Relaxed crystal structures

Li2CuIn (F-43m), relaxed in r2SCAN:
{"group": "F-43m", "cell": {"a": 6.281}, "sites": [["Li", "4a", 0, 0, 0], ["Li", "4c", 0.25, 0.25, 0.25], ["Cu", "4b", 0.5, 0.5, 0.5], ["In", "4d", 0.75, 0.75, 0.75]]}

PdCd2In (P63/mmc), relaxed in r2SCAN:
{"group": "P6_3/mmc", "cell": {"a": 4.647, "c": 8.649}, "sites": [["Pd", "2c", "1/3", "2/3", 0.25], ["Cd", "4f", "1/3", "2/3", 0.5742], ["In", "2b", 0, 0, 0.25]]}

PdCd2In (F-43m), relaxed in r2SCAN:
{"group": "F-43m", "cell": {"a": 6.743}, "sites": [["Cd", "4a", 0, 0, 0], ["Cd", "4c", 0.25, 0.25, 0.25], ["Pd", "4b", 0.5, 0.5, 0.5], ["In", "4d", 0.75, 0.75, 0.75]]}

Mg2PdIn (F-43m), relaxed in r2SCAN:
{"group": "F-43m", "cell": {"a": 6.635}, "sites": [["Mg", "4a", 0, 0, 0], ["Mg", "4c", 0.25, 0.25, 0.25], ["Pd", "4b", 0.5, 0.5, 0.5], ["In", "4d", 0.75, 0.75, 0.75]]}

Cu2HfIn (Fm-3m), relaxed in r2SCAN:
{"group": "Fm-3m", "cell": {"a": 6.349}, "sites": [["Cu", "8c", 0.25, 0.25, 0.25], ["Hf", "4a", 0, 0, 0], ["In", "4b", 0.5, 0.5, 0.5]]}

Pd2InAs (P21/c), relaxed in r2SCAN:
{"group": "P2_1/c", "cell": {"a": 7.644, "b": 6.328, "c": 5.909, "beta": 90.36}, "sites": [["Pd", "4e", 0.1016, 0.1951, 0.4943], ["Pd", "4e", 0.3438, 0.6952, 0.011], ["In", "4e", 0.3813, 0.1093, 0.1991], ["As", "4e", 0.1285, 0.5669, 0.3102]]}

Sc2InAl (P4/mmm), relaxed in r2SCAN:
{"group": "P4/mmm", "cell": {"a": 3.121, "c": 8.545}, "sites": [["Sc", "2g", 0, 0, 0.2632], ["In", "1c", 0.5, 0.5, 0], ["Al", "1d", 0.5, 0.5, 0.5]]}

Sc2InAl (Fm-3m), relaxed in r2SCAN:
{"group": "Fm-3m", "cell": {"a": 6.93}, "sites": [["Sc", "8c", 0.25, 0.25, 0.25], ["In", "4a", 0, 0, 0], ["Al", "4b", 0.5, 0.5, 0.5]]}

PdCd2In (P63cm), no spin, relaxed in r2SCAN:
{"group": "P6_3cm", "cell": {"a": 8.046, "c": 8.631}, "sites": [["Pd", "6c", 0.3318, 0, 0.25], ["Cd", "6c", 0.3566, 0, 0.5743], ["Cd", "6c", 0.3075, 0, 0.9255], ["In", "2a", 0, 0, 0.207], ["In", "4b", "1/3", "2/3", 0.2723]]}
